Relaxed structures: Fm-3m PbSe(110) on Pnnm InS(010)

2 cells of PbSe(110) on 3 of InS(010), with [1-10] along [100]; the film is strained by +3.3% and −3.5% in the plane and −0.5% along its normal. The learned potential PET-MAD placed the film on the substrate, for up to three pairs of terminations. DFT then relaxed up to 6 Å on each side of the interface, with the rest of the substrate held and the rest of the film rigid, and the same atoms of each slab alone.

The interface (30 In, 22 Pb, 30 S and 22 Se atoms), relaxed in r2SCAN+rVV10:
104
Lattice="0 4.4877 0 -11.8632 0 0 0 0 64" pbc="T T F"
S -9.901 1.84 7.573
S -5.947 1.84 7.573
S -1.993 1.84 7.573
In -7.928 0.785 8.557
In -3.974 0.785 8.557
In -0.019 0.785 8.557
In -7.908 3.924 10.984
In -3.953 3.924 10.984
In 0.001 3.924 10.984
S -9.886 2.329 11.32
S -5.932 2.329 11.32
S -1.977 2.329 11.32
S -7.909 0.085 13.416
S -3.954 0.085 13.416
S 0 0.085 13.416
In -9.886 1.684 13.777
In -5.932 1.684 13.777
In -1.977 1.684 13.777
In -9.886 2.804 16.327
In -5.932 2.804 16.327
In -1.977 2.804 16.327
S -7.909 4.403 16.688
S -3.954 4.403 16.688
S 0 4.403 16.688
S -9.886 2.159 18.766
S -5.932 2.159 18.766
S -1.977 2.159 18.766
In -7.909 0.56 19.127
In -3.954 0.56 19.127
In 0 0.56 19.127
In -7.909 3.928 21.677
In -3.954 3.928 21.677
In 0 3.928 21.677
S -9.886 2.328 22.038
S -5.932 2.328 22.038
S -1.977 2.328 22.038
S -7.909 0.085 24.116
S -3.954 0.085 24.116
S 0 0.085 24.116
In -9.886 1.684 24.477
In -5.932 1.684 24.477
In -1.977 1.684 24.477
In -9.886 2.804 27.027
In -5.932 2.804 27.027
In -1.977 2.804 27.027
S -7.909 4.403 27.388
S -3.954 4.403 27.388
S 0 4.403 27.388
S -5.933 2.124 29.518
S -9.838 2.182 29.456
S -2.028 2.182 29.457
In 0 0.711 29.706
In -7.901 0.486 29.901
In -3.966 0.486 29.901
In -0.01 3.509 31.773
In -8.163 3.913 32.567
In -3.721 3.914 32.568
S -10.075 2.274 32.838
S -1.807 2.278 32.843
S -5.942 2.772 33.238
Pb -0.013 0.75 34.826
Se -8.843 0.298 35.11
Se -3.045 0.3 35.111
Pb -5.944 0.569 35.286
Se -0.013 2.647 36.932
Pb -8.888 2.668 37.113
Pb -3.002 2.669 37.115
Se -5.945 2.699 37.343
Pb -0.015 0.534 39.309
Se -8.928 0.336 39.361
Se -2.966 0.337 39.361
Pb -5.947 0.442 39.412
Pb -8.913 2.63 41.467
Se -5.947 2.63 41.467
Pb -2.981 2.63 41.467
Se -0.015 2.63 41.467
Se -8.913 0.386 43.628
Pb -5.947 0.386 43.628
Se -2.981 0.386 43.628
Pb -0.015 0.386 43.628
Pb -8.913 2.63 45.789
Se -5.947 2.63 45.789
Pb -2.981 2.63 45.789
Se -0.015 2.63 45.789
Se -8.913 0.386 47.949
Pb -5.947 0.386 47.949
Se -2.981 0.386 47.949
Pb -0.015 0.386 47.949
Pb -8.913 2.63 50.11
Se -5.947 2.63 50.11
Pb -2.981 2.63 50.11
Se -0.015 2.63 50.11
Se -8.907 0.388 52.156
Pb -5.946 0.39 52.156
Se -2.976 0.388 52.156
Pb -0.014 0.39 52.156
Pb -8.911 2.633 54.534
Se -5.946 2.634 54.495
Pb -2.98 2.633 54.534
Se -0.014 2.634 54.495
Se -8.909 0.39 56.433
Pb -5.946 0.393 56.372
Se -2.977 0.39 56.433
Pb -0.015 0.393 56.372

The strained slab of Fm-3m PbSe(110) alone (22 Pb and 22 Se atoms), relaxed in r2SCAN+rVV10:
44
Lattice="0 4.4877 0 -11.8632 0 0 0 0 34.56" pbc="T T F"
Se -8.913 0.396 6.628
Se -2.983 0.396 6.626
Pb -6.006 0.396 6.689
Pb -0.074 0.396 6.688
Pb -8.935 2.639 8.544
Pb -3.002 2.637 8.544
Se -5.964 2.64 8.572
Se -0.03 2.639 8.572
Se -8.921 0.397 10.88
Pb -5.967 0.396 10.916
Se -2.99 0.397 10.881
Pb -0.034 0.397 10.915
Pb -8.92 2.64 12.957
Se -5.954 2.64 12.957
Pb -2.988 2.64 12.957
Se -0.023 2.64 12.957
Se -8.92 0.396 15.117
Pb -5.954 0.396 15.117
Se -2.988 0.396 15.117
Pb -0.023 0.396 15.117
Pb -8.92 2.64 17.278
Se -5.954 2.64 17.278
Pb -2.988 2.64 17.278
Se -0.023 2.64 17.278
Se -8.92 0.396 19.439
Pb -5.954 0.396 19.439
Se -2.988 0.396 19.439
Pb -0.023 0.396 19.439
Pb -8.92 2.64 21.6
Se -5.954 2.64 21.6
Pb -2.988 2.64 21.6
Se -0.023 2.64 21.6
Se -8.915 0.398 23.646
Pb -5.953 0.4 23.646
Se -2.983 0.398 23.646
Pb -0.021 0.4 23.646
Pb -8.919 2.643 26.024
Se -5.953 2.643 25.984
Pb -2.987 2.643 26.024
Se -0.021 2.643 25.984
Se -8.916 0.4 27.923
Pb -5.954 0.403 27.862
Se -2.984 0.4 27.923
Pb -0.022 0.403 27.862
